Relaxed structures from a DFT study of these cases:
- Fe on In's site with added H near the interface of amorphous Al2O3 on bixbyite In2O3(001)
- Fe on In's site near the interface of amorphous Al2O3 on bixbyite In2O3(001)

They can include metastable forms and reference structures, such as a clean host or a free molecule. Learned potentials proposed many of the starting structures, and made any amorphous part.

A periodic cell (Al44FeHIn47O138, charge +4), relaxed in r2SCAN:
231
Lattice="10.1571 0 0 0 10.1571 0 0 0 26.5713" pbc="T T T"
O 6.749 4.161 0.04
O 8.823 6.341 0.014
O 2.236 4.537 0.107
O 3.958 9.353 0.288
In 0.297 4.944 0.987
In 2.667 7.737 0.979
In 0.268 9.814 1.067
In 8.032 2.732 1.186
In 2.809 2.783 1.164
In 5.382 5.428 1.24
In 7.711 7.753 1.233
In 5.289 0.509 1.301
O 9.379 1.244 2.08
O 1.278 6.421 2.12
O 6.38 9.097 2.145
O 4.319 3.988 2.194
O 4.061 6.772 2.323
O 1.778 9.151 2.411
O 3.715 1.323 2.539
O 8.886 4.171 2.489
O 6.839 6.313 2.517
O 9.157 8.67 2.506
O 6.579 1.737 2.573
O 1.468 3.642 2.577
In 2.748 5.226 3.317
In 7.896 0.139 3.352
In 10.088 2.708 3.681
In 0.56 7.748 3.673
In 5.586 7.74 3.683
In 4.998 2.663 3.764
In 2.722 0.159 3.992
In 7.885 5.219 4.061
O 4.077 8.731 4.734
O 1.429 1.733 4.829
O 6.529 3.668 4.822
O 9.188 6.804 4.844
O 8.831 1.293 4.866
O 3.741 4.133 4.897
O 1.808 6.347 4.871
O 6.867 9.182 4.859
O 6.42 6.427 5.237
O 1.323 9.124 5.209
O 4.166 1.336 5.274
O 9.3 4.032 5.282
In 0.222 0.512 6.215
In 2.765 2.708 6.234
In 7.846 2.688 6.234
In 5.32 4.892 6.237
In 0.242 5.582 6.242
In 2.766 7.794 6.191
In 7.831 7.765 6.226
In 5.302 9.965 6.2
O 6.402 1.353 7.185
O 4.207 6.459 7.165
O 9.255 9.134 7.169
O 1.354 4.056 7.262
O 3.728 9.208 7.535
O 1.763 1.3 7.588
O 6.897 4.114 7.583
O 1.434 6.845 7.627
O 6.493 8.729 7.623
O 9.152 1.728 7.682
O 4.097 3.68 7.679
O 8.849 6.367 7.672
In 7.811 0.127 8.405
In 2.797 5.302 8.373
In 10.059 7.829 8.715
In 0.518 2.699 8.768
In 5.622 2.682 8.769
In 4.975 7.785 8.753
In 2.75 0.173 9.075
In 7.877 5.178 9.152
O 6.828 1.215 9.933
O 4.031 1.761 9.94
O 3.748 6.376 9.935
O 6.55 6.785 9.868
O 1.385 8.791 9.874
O 8.78 9.088 9.945
O 1.626 4.347 9.974
O 9.326 3.692 10.091
O 6.436 4.015 10.321
O 4.147 9.154 10.292
O 1.281 1.382 10.364
O 9.373 6.13 10.582
Fe 0.474 4.996 11.11
In 7.817 2.596 11.241
In 5.193 0.531 11.341
In 5.301 5.573 11.292
In 2.751 7.828 11.258
In 0.16 9.965 11.336
In 2.65 2.634 11.382
In 7.722 7.799 11.354
O 4.042 4.036 12.123
H 8.649 4.755 12.102
O 1.282 6.356 12.117
O 6.276 9.132 12.25
O 9.194 1.36 12.394
O 1.059 3.835 12.492
O 6.39 1.805 12.627
O 8.395 4.075 12.746
O 6.804 6.365 12.65
O 4.044 6.866 12.666
O 9.115 8.75 12.663
O 1.697 9.105 12.668
O 3.544 1.324 12.864
In 2.705 5.316 13.336
In 7.652 0.129 13.46
In 0.414 7.672 13.815
In 4.885 2.738 13.871
In 9.928 2.755 13.929
In 5.455 7.774 13.971
In 2.491 0.066 14.311
In 7.75 5.372 14.324
O 3.668 4.221 14.77
O 8.881 7.02 14.901
O 6.936 8.968 14.897
O 4.091 9.054 15.021
O 1.019 1.479 15.067
O 6.625 3.585 15.117
O 1.961 6.365 15.134
O 5.738 1.242 15.187
O 8.626 1.167 15.192
O 9.307 4.207 15.322
O 5.943 6.134 15.295
O 1.023 8.962 15.426
Al 7.179 2.008 15.795
Al 7.978 8.129 15.976
Al 4.704 0.166 16.1
Al 10.079 0.215 16.107
O 3.272 1.19 16.294
Al 5.944 4.731 16.319
Al 2.996 4.939 16.266
O 1.537 3.919 16.439
Al 1.615 7.362 16.638
Al 1.851 2.135 16.755
Al 10.148 4.799 16.762
O 9.081 9.114 16.955
O 4.521 4.085 17.115
O 0.079 6.535 17.231
O 7.425 4.871 17.378
O 7.023 7.608 17.35
O 0.555 1.129 17.539
O 7.241 2.087 17.548
O 2.884 6.22 17.539
O 5.555 9.926 17.559
O 1.393 8.567 17.981
Al 7.953 3.467 18.444
O 9.715 3.967 18.371
Al 7.494 6.308 18.398
Al 9.804 8.143 18.369
O 2.353 2.817 18.512
Al 5.827 8.351 18.533
Al 4.076 3.216 18.579
Al 6.469 0.832 18.699
O 4.111 8.108 18.953
Al 0.691 0.728 19.279
Al 3.542 6.361 19.294
O 6.047 6.564 19.329
Al 2.527 8.754 19.295
O 4.955 1.843 19.374
Al 1.021 3.592 19.453
O 8.783 6.946 19.465
O 6.784 9.415 19.588
O 9.702 9.533 19.636
O 6.843 3.966 19.704
O 4.142 4.604 19.659
O 2.395 0.284 19.761
O 7.662 1.476 19.988
O 2.063 7.259 20.131
O 0.234 2.187 20.23
O 1.752 4.736 20.593
Al 5.826 5.316 20.596
Al 8.186 9.868 20.648
Al 3.876 1.016 20.751
Al 6.432 2.571 20.86
O 4.263 6.308 21.195
Al 8.408 6.786 21.252
O 3.036 2.441 21.521
Al 3.551 4.248 21.462
Al 1.45 6.29 21.485
Al 9.25 2.295 21.637
O 5.512 1.197 21.692
O 5.357 3.92 21.763
O 7.1 5.75 21.83
O 7.855 8.397 21.803
O 3.685 9.472 21.759
O 7.732 3.035 22.014
O 9.89 6.117 21.994
O 9.076 0.563 22.052
Al 3.917 7.718 22.173
O 0.119 3.376 22.662
O 2.279 7.304 22.761
Al 1.834 2.799 22.89
O 1.439 0.916 22.958
Al 6.78 4.171 23.033
O 2.694 4.513 23.018
Al 2.895 10.131 23.187
Al 6.975 8.315 23.35
Al 10.1 0.052 23.394
Al 5.705 1.134 23.419
Al 9.782 4.961 23.416
O 5.222 7.789 23.467
O 0.03 8.542 23.96
O 6.887 10.012 24.017
O 4.104 0.864 24.117
O 6.247 2.659 24.086
O 8.167 4.726 24.145
O 5.475 5.168 24.308
O 0.777 5.795 24.53
O 7.831 7.297 24.495
Al 1.681 7.624 24.492
O 2.531 9.232 24.615
O 1.762 2.986 24.671
O 9.494 1.034 24.811
Al 2.402 4.785 24.878
Al 4.851 6.793 24.911
O 4.563 4.363 25.201
O 3.144 6.653 25.275
Al 7.909 0.406 25.384
Al 9.378 7.772 25.407
Al 7.467 5.686 25.498
Al 0.532 2.162 25.588
Al 3.264 0.375 25.726
Al 5.701 2.898 25.733
O 6.019 6.753 26.279
O 0.878 8.02 26.3
O 8.563 9.184 26.337
O 6.902 1.434 26.394
O 1.656 1.072 26.542
O 4.325 1.918 26.454
O 9.71 3.24 26.536

A periodic cell (Al44FeHIn47O138), relaxed in r2SCAN:
231
Lattice="10.1571 0 0 0 10.1571 0 0 0 26.5713" pbc="T T T"
O 6.489 4.029 0.13
O 1.965 4.517 0.264
O 3.887 9.481 0.347
In 2.685 7.775 0.949
In 7.883 2.699 1.123
In 0.092 4.965 1.084
In 7.611 7.762 1.144
In 0.221 9.839 1.066
In 2.715 2.793 1.238
In 5.298 0.579 1.254
In 5.359 5.441 1.261
O 9.325 1.248 2.103
O 1.209 6.443 2.14
O 6.321 9.103 2.141
O 4.211 4.04 2.234
O 4.018 6.801 2.336
O 1.731 9.177 2.413
O 8.75 4.14 2.488
O 6.806 6.344 2.53
O 9.086 8.664 2.47
O 3.673 1.346 2.552
O 6.516 1.746 2.633
O 1.381 3.64 2.684
In 7.841 0.128 3.336
In 2.671 5.251 3.32
In 9.992 2.676 3.694
In 0.496 7.77 3.655
In 5.537 7.764 3.679
In 4.931 2.687 3.773
In 2.676 0.16 3.999
In 7.805 5.229 4.071
O 1.365 1.707 4.847
O 6.46 3.681 4.848
O 9.123 6.817 4.812
O 4.021 8.731 4.762
O 8.763 1.27 4.89
O 3.677 4.147 4.916
O 1.747 6.365 4.881
O 6.811 9.192 4.865
O 1.265 9.117 5.217
O 4.119 1.338 5.286
O 9.224 4.036 5.267
O 6.341 6.443 5.251
In 2.708 2.709 6.235
In 7.8 2.696 6.249
In 0.177 5.592 6.224
In 2.692 7.782 6.223
In 7.782 7.787 6.23
In 5.25 9.969 6.22
In 0.173 0.498 6.252
In 5.244 4.904 6.263
O 6.367 1.355 7.198
O 1.287 4.051 7.201
O 4.118 6.445 7.206
O 9.21 9.121 7.212
O 3.663 9.209 7.548
O 1.736 1.293 7.599
O 6.837 4.122 7.587
O 8.75 6.355 7.572
O 1.358 6.821 7.646
O 6.432 8.752 7.638
O 9.133 1.75 7.688
O 4.047 3.666 7.688
In 7.784 0.152 8.438
In 2.687 5.252 8.447
In 0.528 2.739 8.78
In 5.597 2.694 8.784
In 9.966 7.716 8.809
In 4.893 7.797 8.766
In 2.686 0.154 9.111
In 7.811 5.237 9.136
O 6.456 6.815 9.846
O 4.03 1.725 9.92
O 1.328 8.755 9.886
O 6.823 1.28 9.967
O 9.194 3.701 9.99
O 1.68 4.214 10.007
O 3.671 6.382 9.958
O 8.733 9.142 9.96
O 6.378 4.057 10.316
O 4.078 9.137 10.327
O 1.251 1.365 10.367
O 9.28 6.27 10.399
In 5.193 0.514 11.332
In 2.691 2.707 11.299
In 7.771 2.743 11.332
H 0.157 3.321 11.338
Fe 0.13 4.76 11.318
In 5.246 5.603 11.28
In 7.772 7.725 11.316
In 2.642 7.761 11.272
In 0.121 9.981 11.32
O 4.13 4.028 12.159
O 6.29 9.115 12.226
O 1.125 6.274 12.266
O 9.171 1.376 12.38
O 1.263 3.679 12.634
O 8.782 4.213 12.615
O 6.758 6.366 12.62
O 6.403 1.809 12.655
O 3.983 6.862 12.681
O 9.099 8.756 12.664
O 1.669 9.108 12.658
O 3.581 1.301 12.829
In 2.682 5.262 13.33
In 7.663 0.113 13.431
In 0.394 7.643 13.782
In 4.882 2.722 13.866
In 9.954 2.754 13.919
In 5.481 7.746 13.926
In 7.847 5.315 14.145
In 2.528 0.039 14.265
O 3.701 4.2 14.776
O 8.885 6.979 14.879
O 6.949 8.959 14.89
O 4.128 9.031 14.998
O 1.04 1.421 15.053
O 6.682 3.571 15.079
O 8.652 1.126 15.194
O 5.766 1.237 15.211
O 6.046 6.136 15.248
O 2.071 6.299 15.204
O 9.296 4.157 15.351
O 1.067 8.897 15.422
Al 7.221 1.998 15.78
Al 7.982 8.081 15.952
Al 4.746 0.125 16.091
Al 10.113 0.174 16.076
O 3.31 1.151 16.258
Al 6.017 4.744 16.265
Al 3.012 4.931 16.253
O 1.557 3.875 16.416
Al 1.642 7.324 16.639
Al 1.891 2.093 16.709
Al 0.018 4.782 16.727
O 9.115 9.071 16.927
O 4.597 4.091 17.087
O 0.088 6.515 17.197
O 7.448 4.874 17.393
O 7.048 7.596 17.355
O 0.608 1.081 17.515
O 7.279 2.06 17.547
O 2.829 6.132 17.6
O 5.554 9.887 17.583
O 1.45 8.513 18.01
O 9.742 3.942 18.323
Al 7.983 3.464 18.413
Al 7.585 6.319 18.403
Al 9.853 8.139 18.358
O 2.433 2.776 18.454
Al 4.154 3.2 18.54
Al 5.841 8.29 18.574
Al 6.496 0.808 18.708
O 4.127 7.983 18.966
Al 0.75 0.706 19.256
Al 1.082 3.589 19.344
Al 2.588 8.716 19.339
O 4.998 1.815 19.368
Al 3.334 6.215 19.368
O 6.204 6.596 19.403
O 8.895 6.955 19.451
O 4.275 4.568 19.637
O 6.807 9.404 19.597
O 9.733 9.538 19.605
O 6.918 3.912 19.718
O 2.451 0.268 19.753
O 7.709 1.448 20.026
O 0.297 2.19 20.16
O 1.871 4.883 20.238
O 2.091 7.325 20.286
Al 5.935 5.319 20.594
Al 8.229 9.835 20.654
Al 3.928 1.017 20.763
Al 6.484 2.569 20.91
O 4.28 6.262 21.21
Al 8.564 6.785 21.254
Al 3.686 4.25 21.408
O 3.097 2.482 21.501
Al 9.264 2.271 21.556
Al 1.659 6.172 21.63
O 5.535 1.227 21.727
O 7.304 5.678 21.735
O 5.442 3.947 21.782
O 7.896 8.374 21.797
O 3.74 9.501 21.767
O 9.168 0.541 22.013
O 10.05 6.12 22.001
O 7.758 2.951 22.097
Al 3.992 7.722 22.189
O 0.149 3.391 22.497
O 2.49 4.682 22.682
Al 1.83 2.862 22.809
O 1.496 0.978 22.941
O 2.4 7.359 22.855
Al 6.941 4.242 23.08
Al 2.94 0.002 23.199
Al 6.948 8.299 23.343
Al 0.006 0.086 23.395
Al 9.963 4.957 23.401
Al 5.738 1.194 23.473
O 5.224 7.743 23.485
O 0.117 8.582 23.954
O 6.907 10.028 23.981
O 4.116 0.93 24.119
O 6.173 2.736 24.163
O 8.438 4.675 24.167
O 6.131 5.396 24.17
O 7.956 7.383 24.438
Al 1.764 7.713 24.537
O 1.663 3.159 24.593
O 0.861 5.881 24.561
O 2.509 9.357 24.657
O 9.499 1.065 24.779
Al 4.838 6.365 24.889
Al 2.334 4.875 25.149
O 4.116 4.591 25.3
Al 7.499 5.801 25.261
Al 7.934 0.362 25.376
O 3.143 6.818 25.446
Al 9.458 7.78 25.395
Al 0.479 2.26 25.573
Al 5.28 3.279 25.576
Al 3.243 0.48 25.748
O 6.03 6.741 26.29
O 0.888 8.082 26.326
O 8.62 9.157 26.309
O 4.234 2.015 26.434
O 1.605 1.179 26.526
O 6.956 1.18 26.525
O 8.801 6.346 26.544
O 9.6 3.231 26.562

A periodic cell (Al44FeHIn47O138, charge +1, net moment 1 μB), relaxed in r2SCAN:
231
Lattice="10.1571 0 0 0 10.1571 0 0 0 26.5713" pbc="T T T"
O 6.481 4.031 0.126
O 1.959 4.529 0.271
O 3.872 9.484 0.349
In 2.672 7.78 0.939
In 7.872 2.704 1.111
In 0.077 4.974 1.071
In 7.591 7.766 1.128
In 0.206 9.842 1.054
In 5.285 0.587 1.243
In 2.7 2.796 1.228
In 5.338 5.441 1.249
O 9.313 1.254 2.1
O 1.187 6.449 2.142
O 6.304 9.111 2.129
O 4.191 4.049 2.235
O 3.996 6.805 2.331
O 1.71 9.184 2.412
O 3.655 1.353 2.549
O 8.733 4.148 2.484
O 6.781 6.354 2.52
O 9.062 8.673 2.463
O 6.497 1.757 2.627
O 1.367 3.642 2.682
In 7.822 0.14 3.314
In 2.643 5.261 3.306
In 0.471 7.783 3.64
In 9.966 2.695 3.676
In 5.503 7.781 3.652
In 4.907 2.696 3.76
In 2.646 0.178 3.986
In 7.781 5.247 4.052
O 6.427 3.706 4.831
O 9.096 6.835 4.804
O 3.994 8.751 4.753
O 6.778 9.223 4.849
O 8.73 1.294 4.88
O 1.337 1.736 4.851
O 3.639 4.162 4.919
O 1.718 6.374 4.884
O 6.305 6.467 5.236
O 1.234 9.137 5.215
O 4.082 1.365 5.288
O 9.199 4.056 5.271
In 0.143 0.535 6.224
In 2.675 2.734 6.235
In 7.761 2.721 6.221
In 5.196 4.932 6.231
In 0.147 5.614 6.216
In 2.662 7.802 6.201
In 7.741 7.817 6.188
In 5.218 9.994 6.193
O 6.322 1.39 7.19
O 4.077 6.465 7.201
O 9.165 9.17 7.175
O 1.254 4.084 7.251
O 3.627 9.236 7.536
O 1.693 1.324 7.61
O 6.774 4.154 7.555
O 8.72 6.412 7.553
O 6.403 8.782 7.622
O 9.091 1.784 7.681
O 3.995 3.697 7.711
O 1.326 6.848 7.653
In 7.738 0.197 8.404
In 2.647 5.271 8.45
In 4.853 7.826 8.727
In 9.94 7.837 8.727
In 0.475 2.746 8.783
In 5.569 2.731 8.773
In 2.672 0.19 9.095
In 7.725 5.304 9.054
O 6.403 6.861 9.833
O 4.007 1.758 9.924
O 9.168 3.853 9.897
O 3.63 6.388 9.949
O 1.312 8.794 9.88
O 8.708 9.224 9.94
O 6.823 1.338 9.957
O 1.571 4.232 10.114
O 6.387 4.09 10.311
O 9.196 6.457 10.327
O 4.077 9.171 10.309
O 1.228 1.401 10.387
Fe 0.032 5.055 11.044
In 2.659 7.804 11.248
In 5.2 0.56 11.311
In 2.662 2.695 11.328
In 7.835 2.787 11.288
In 5.237 5.615 11.255
In 7.707 7.817 11.282
In 0.107 9.997 11.316
O 4.085 4.049 12.13
O 1.139 6.241 12.215
O 6.264 9.149 12.232
O 9.16 1.396 12.405
O 9.022 4.266 12.49
O 6.433 1.868 12.619
O 6.8 6.343 12.575
O 9.088 8.773 12.645
H 0.704 4.053 12.7
O 4.015 6.9 12.654
O 1.667 9.099 12.654
O 3.599 1.297 12.828
O 1.436 3.496 13.028
In 7.634 0.126 13.444
In 2.771 5.316 13.365
In 0.391 7.646 13.753
In 4.908 2.716 13.858
In 5.524 7.717 13.934
In 9.915 2.559 14.064
In 7.911 5.281 14.08
In 2.57 10.149 14.27
O 3.858 4.27 14.782
O 8.919 6.943 14.843
O 6.991 8.921 14.881
O 4.163 8.991 14.995
O 1.065 1.29 15.104
O 6.729 3.532 15.051
O 8.663 1.09 15.222
O 5.799 1.184 15.161
O 6.147 6.111 15.213
O 2.087 6.243 15.188
O 9.325 4.126 15.299
O 1.108 8.813 15.428
Al 7.219 1.962 15.796
Al 8 8.014 15.947
Al 0.019 0.07 16.131
Al 4.781 0.091 16.085
O 3.355 1.129 16.242
Al 6.045 4.712 16.232
Al 3.05 4.87 16.264
O 1.593 3.802 16.365
Al 1.651 7.266 16.634
Al 1.928 2.034 16.748
Al 0.049 4.721 16.704
O 9.136 8.998 16.929
O 4.64 4.048 17.092
O 0.104 6.448 17.175
O 7.056 7.55 17.347
O 7.471 4.831 17.376
O 0.641 1.021 17.546
O 7.275 2.028 17.549
O 2.841 6.08 17.587
O 5.585 9.856 17.571
O 1.456 8.458 18.005
O 9.766 3.876 18.288
O 2.455 2.756 18.447
Al 7.995 3.426 18.415
Al 7.59 6.272 18.4
Al 9.868 8.086 18.38
Al 4.182 3.174 18.551
Al 5.855 8.252 18.574
Al 6.501 0.776 18.72
O 4.134 7.951 18.942
Al 0.752 0.668 19.295
Al 1.095 3.557 19.347
Al 2.601 8.686 19.33
O 5.005 1.778 19.365
Al 3.338 6.183 19.369
O 6.213 6.566 19.398
O 8.904 6.906 19.446
O 4.284 4.543 19.64
O 6.812 9.371 19.598
O 9.738 9.495 19.614
O 6.931 3.89 19.714
O 2.459 0.237 19.751
O 7.714 1.422 20.02
O 0.305 2.167 20.17
O 1.874 4.864 20.224
O 2.102 7.3 20.28
Al 5.942 5.3 20.599
Al 8.231 9.809 20.662
Al 3.938 0.992 20.77
Al 6.499 2.548 20.914
O 4.29 6.245 21.205
Al 8.569 6.76 21.258
Al 3.699 4.225 21.412
O 3.104 2.462 21.498
Al 9.278 2.254 21.574
Al 1.665 6.15 21.629
O 5.545 1.208 21.727
O 7.31 5.656 21.737
O 5.452 3.925 21.78
O 7.9 8.35 21.797
O 3.745 9.484 21.768
O 9.175 0.521 22.011
O 10.057 6.1 21.999
O 7.768 2.932 22.1
Al 3.995 7.704 22.187
O 0.158 3.379 22.504
O 2.497 4.666 22.672
Al 1.839 2.85 22.815
O 1.498 0.967 22.941
O 2.402 7.343 22.851
Al 6.946 4.224 23.084
Al 2.941 10.144 23.198
Al 6.948 8.285 23.343
Al 0.01 0.071 23.399
Al 9.964 4.945 23.404
Al 5.736 1.18 23.474
O 5.224 7.728 23.484
O 0.115 8.567 23.951
O 6.906 10.015 23.978
O 4.112 0.921 24.117
O 6.173 2.723 24.162
O 8.44 4.66 24.17
O 6.128 5.38 24.17
O 7.954 7.368 24.437
Al 1.76 7.702 24.53
O 1.666 3.155 24.599
O 0.86 5.873 24.56
O 2.501 9.348 24.656
O 9.496 1.058 24.776
Al 4.836 6.36 24.883
Al 2.332 4.876 25.156
O 4.112 4.589 25.304
Al 7.495 5.787 25.261
Al 7.928 0.358 25.37
O 3.139 6.813 25.444
Al 9.453 7.772 25.392
Al 0.471 2.257 25.568
Al 5.276 3.276 25.569
Al 3.231 0.477 25.744
O 6.023 6.74 26.286
O 0.879 8.078 26.327
O 8.614 9.151 26.302
O 4.224 2.016 26.431
O 1.595 1.177 26.525
O 6.952 1.176 26.522
O 8.793 6.341 26.546
O 9.597 3.23 26.561

A periodic cell (Al44FeHIn47O138, charge -1, net moment 1 μB), relaxed in r2SCAN:
231
Lattice="10.1571 0 0 0 10.1571 0 0 0 26.5713" pbc="T T T"
O 6.483 4.03 0.123
O 1.95 4.509 0.243
O 3.876 9.473 0.342
In 2.669 7.768 0.949
In 7.87 2.695 1.123
In 0.084 4.956 1.083
In 7.602 7.757 1.145
In 0.208 9.835 1.067
In 2.703 2.795 1.234
In 5.283 0.574 1.255
In 5.345 5.438 1.258
O 9.311 1.246 2.09
O 1.199 6.441 2.129
O 6.307 9.099 2.131
O 4.197 4.036 2.225
O 4.004 6.796 2.328
O 1.719 9.173 2.404
O 3.655 1.343 2.544
O 8.733 4.139 2.477
O 6.791 6.341 2.52
O 9.074 8.665 2.461
O 6.498 1.744 2.623
O 1.36 3.643 2.67
In 7.825 0.127 3.334
In 2.655 5.248 3.324
In 9.974 2.678 3.695
In 0.481 7.764 3.653
In 5.517 7.764 3.679
In 4.913 2.684 3.775
In 2.66 0.158 4
In 7.786 5.229 4.069
O 1.349 1.707 4.832
O 6.443 3.682 4.83
O 9.1 6.817 4.784
O 3.997 8.727 4.754
O 8.741 1.276 4.871
O 3.657 4.141 4.905
O 1.726 6.364 4.872
O 6.787 9.193 4.852
O 6.313 6.442 5.233
O 1.246 9.115 5.204
O 4.097 1.336 5.276
O 9.206 4.036 5.254
In 0.154 0.494 6.246
In 2.685 2.708 6.242
In 0.152 5.593 6.231
In 2.666 7.779 6.231
In 7.758 7.786 6.222
In 5.228 9.971 6.224
In 7.778 2.708 6.254
In 5.219 4.906 6.264
O 6.34 1.368 7.184
O 1.264 4.051 7.193
O 4.089 6.445 7.199
O 9.186 9.114 7.188
O 8.72 6.355 7.522
O 3.639 9.213 7.541
O 1.721 1.283 7.584
O 9.122 1.732 7.645
O 6.798 4.139 7.567
O 1.33 6.82 7.642
O 6.405 8.756 7.625
O 4.022 3.666 7.676
In 7.759 0.167 8.421
In 2.658 5.244 8.463
In 0.502 2.72 8.783
In 5.574 2.716 8.796
In 9.936 7.737 8.812
In 4.855 7.8 8.77
In 2.675 0.16 9.121
In 7.787 5.274 9.123
O 9.091 3.704 9.825
O 6.402 6.837 9.838
O 6.797 1.293 9.947
O 4.019 1.731 9.933
O 1.323 8.755 9.876
O 8.723 9.228 9.948
O 1.706 4.119 9.991
O 3.635 6.38 9.959
O 6.359 4.073 10.311
O 9.187 6.409 10.335
O 4.069 9.142 10.33
O 1.265 1.342 10.354
In 5.192 0.522 11.331
In 2.677 2.7 11.348
In 7.788 2.74 11.29
H 0.147 3.035 11.339
Fe 0.142 4.472 11.309
In 5.246 5.619 11.283
In 7.771 7.749 11.284
In 2.625 7.771 11.296
In 0.117 9.989 11.31
O 4.15 4.037 12.168
O 6.296 9.125 12.224
O 1.227 6.396 12.318
O 9.17 1.357 12.388
O 6.42 1.814 12.638
O 8.768 4.124 12.639
O 6.792 6.367 12.614
O 4.034 6.89 12.678
O 9.096 8.764 12.658
O 1.676 9.197 12.654
O 1.409 3.671 12.823
O 3.622 1.309 12.85
In 7.676 0.125 13.422
In 2.719 5.297 13.362
In 4.921 2.758 13.844
In 0.407 7.689 13.761
In 9.991 2.749 13.909
In 5.517 7.756 13.915
In 7.897 5.321 14.126
In 2.555 0.057 14.268
O 3.865 4.313 14.81
O 8.925 6.987 14.887
O 6.969 8.977 14.893
O 4.152 9.046 15.007
O 1.064 1.412 15.083
O 6.724 3.582 15.075
O 8.678 1.125 15.209
O 5.79 1.262 15.214
O 6.135 6.183 15.266
O 2.125 6.293 15.256
O 9.34 4.163 15.359
O 1.098 8.89 15.438
Al 7.253 2.011 15.777
Al 7.99 8.074 15.942
Al 4.774 0.146 16.087
Al 10.131 0.173 16.08
Al 6.016 4.752 16.224
O 3.344 1.171 16.292
Al 3.061 4.957 16.272
O 1.617 3.88 16.426
Al 1.669 7.343 16.641
Al 1.909 2.092 16.717
Al 0.07 4.79 16.72
O 9.132 9.063 16.926
O 4.636 4.099 17.122
O 0.127 6.519 17.218
O 7.449 4.884 17.387
O 7.063 7.621 17.369
O 0.621 1.083 17.528
O 7.308 2.065 17.554
O 2.878 6.15 17.635
O 5.576 9.905 17.586
O 1.462 8.525 18.023
O 9.765 3.95 18.321
Al 9.863 8.126 18.349
Al 7.997 3.489 18.394
Al 7.574 6.323 18.395
O 2.446 2.772 18.48
Al 4.165 3.202 18.547
Al 5.856 8.312 18.57
Al 6.52 0.819 18.708
O 4.147 8.024 18.995
Al 0.752 0.7 19.259
O 5.018 1.823 19.385
Al 1.089 3.582 19.357
Al 3.413 6.254 19.376
O 6.188 6.589 19.393
O 8.887 6.948 19.45
Al 2.589 8.719 19.353
O 6.816 9.411 19.604
O 9.74 9.526 19.614
O 6.936 3.907 19.719
O 4.279 4.569 19.652
O 2.453 0.269 19.772
O 7.722 1.443 20.047
O 0.295 2.182 20.165
O 1.874 4.838 20.304
O 2.111 7.306 20.282
Al 5.939 5.306 20.59
Al 8.236 9.829 20.658
Al 3.931 1.016 20.767
Al 6.481 2.563 20.906
O 4.293 6.272 21.211
Al 8.56 6.779 21.248
Al 3.668 4.244 21.408
Al 9.25 2.263 21.547
O 3.097 2.473 21.516
Al 1.658 6.163 21.628
O 5.534 1.22 21.734
O 7.302 5.675 21.733
O 5.437 3.943 21.781
O 7.895 8.367 21.799
O 3.738 9.497 21.774
O 9.165 0.535 22.02
O 10.047 6.118 21.997
O 7.749 2.946 22.104
Al 3.988 7.723 22.194
O 0.142 3.386 22.497
O 2.508 4.675 22.725
Al 1.823 2.855 22.811
O 1.489 0.971 22.942
O 2.393 7.354 22.852
Al 6.929 4.236 23.078
Al 2.935 0.001 23.2
Al 6.943 8.293 23.342
Al 0.002 0.08 23.399
Al 9.949 4.952 23.395
Al 5.733 1.189 23.476
O 5.218 7.743 23.489
O 0.107 8.575 23.951
O 6.902 10.022 23.98
O 4.111 0.922 24.123
O 6.162 2.733 24.165
O 8.426 4.67 24.165
O 6.12 5.394 24.164
O 7.948 7.374 24.435
Al 1.754 7.706 24.534
O 1.655 3.14 24.593
O 0.847 5.875 24.554
O 2.497 9.353 24.654
O 9.492 1.057 24.782
Al 4.829 6.359 24.889
Al 2.328 4.863 25.124
O 4.112 4.586 25.31
Al 7.486 5.793 25.262
Al 7.925 0.355 25.377
O 3.133 6.812 25.435
Al 9.448 7.771 25.393
Al 0.469 2.253 25.576
Al 5.272 3.272 25.58
Al 3.231 0.475 25.749
O 6.02 6.736 26.285
O 0.878 8.075 26.318
O 8.61 9.148 26.304
O 4.223 2.01 26.432
O 1.595 1.171 26.525
O 6.942 1.177 26.517
O 8.79 6.341 26.541
O 9.585 3.226 26.554
